Relaxed surfaces of KAs4O6Cl (P6/mmm)

Miller indices refer to the conventional cell with roughly a = 5.3 Å, c = 8.9 Å. A slab's termination, or an adsorbate's site, needn't be the most stable one. Unless it was free, the lattice is the bulk crystal's, which may come from another functional.

A (0001) slab (16 As, 4 Cl, 4 K and 24 O atoms), relaxed in r2SCAN+rVV10:
48
Lattice="5.216 0 0 0 9.0343 0 0 0 33.0261" pbc="T T F"
Cl 0 0 8.612
As 2.608 1.48 9.565
As 0 2.98 9.564
As 0 6.055 9.564
As 2.608 7.555 9.565
O 1.329 2.304 10.545
O 3.887 2.304 10.545
O 0 4.517 10.502
O 1.329 6.73 10.545
O 3.887 6.73 10.545
O 2.608 0 10.578
K 0 0 12.064
K 2.608 4.517 12.2
O 2.608 0 13.717
O 1.304 2.259 13.724
O 3.912 2.259 13.724
O 0 4.517 13.732
O 1.304 6.776 13.724
O 3.912 6.776 13.724
As 2.608 1.503 14.702
As 0 3.008 14.71
As 0 6.026 14.71
As 2.608 7.532 14.702
Cl 2.608 4.517 16.463
Cl 0 0 16.563
As 2.608 1.509 18.316
As 0 3.015 18.324
As 0 6.02 18.324
As 2.608 7.525 18.316
O 2.608 0 19.294
O 1.304 2.258 19.302
O 3.912 2.258 19.302
O 0 4.517 19.309
O 1.304 6.776 19.302
O 3.912 6.776 19.302
K 0 0 20.826
K 2.608 4.517 20.962
O 0 4.517 22.448
O 2.608 0 22.524
O 1.279 2.213 22.482
O 3.937 2.213 22.482
O 1.279 6.821 22.482
O 3.937 6.821 22.482
As 2.608 1.538 23.462
As 0 3.037 23.461
As 0 5.997 23.461
As 2.608 7.497 23.462
Cl 2.608 4.517 24.414

A (0001) slab (24 As, 6 Cl, 6 K and 36 O atoms), relaxed in r2SCAN+rVV10 with the first 26 atoms held:
72
Lattice="5.216 0 0 0 9.0343 0 0 0 41.7592" pbc="T T F"
Cl 0 0 16.513
Cl 2.608 4.517 16.513
As 2.608 1.506 18.298
As 0 3.011 18.298
As 0 6.023 18.298
As 2.608 7.529 18.298
O 2.608 0 19.265
O 1.304 2.259 19.265
O 3.912 2.259 19.265
O 0 4.517 19.265
O 1.304 6.776 19.265
O 3.912 6.776 19.265
K 0 0 20.88
K 2.608 4.517 20.88
O 2.608 0 22.494
O 1.304 2.259 22.494
O 3.912 2.259 22.494
O 0 4.517 22.494
O 1.304 6.776 22.494
O 3.912 6.776 22.494
As 2.608 1.506 23.461
As 0 3.011 23.461
As 0 6.023 23.461
As 2.608 7.529 23.461
Cl 0 0 25.246
Cl 2.608 4.517 25.246
Cl 0 0 8.587
As 2.608 1.48 9.544
As 0 2.981 9.546
As 0 6.053 9.546
As 2.608 7.554 9.544
O 1.328 2.303 10.525
O 3.888 2.303 10.525
O 0 4.517 10.486
O 1.328 6.731 10.525
O 3.888 6.731 10.525
O 2.608 0 10.556
K 0 0 12.046
K 2.608 4.517 12.175
O 2.608 0 13.699
O 1.305 2.26 13.705
O 3.911 2.26 13.705
O 0 4.517 13.712
O 1.305 6.774 13.705
O 3.911 6.774 13.705
As 2.608 1.502 14.684
As 0 3.008 14.69
As 0 6.026 14.69
As 2.608 7.532 14.684
As 2.608 1.509 27.07
As 0 3.015 27.075
As 0 6.019 27.075
As 2.608 7.525 27.07
O 2.608 0 28.047
O 1.303 2.257 28.054
O 3.913 2.257 28.054
O 0 4.517 28.06
O 1.303 6.777 28.054
O 3.913 6.777 28.054
K 0 0 29.584
K 2.608 4.517 29.713
O 1.28 2.214 31.234
O 3.936 2.214 31.234
O 0 4.517 31.204
O 1.28 6.82 31.234
O 3.936 6.82 31.234
O 2.608 0 31.273
As 2.608 1.536 32.213
As 0 3.037 32.215
As 0 5.997 32.215
As 2.608 7.498 32.213
Cl 2.608 4.517 33.172
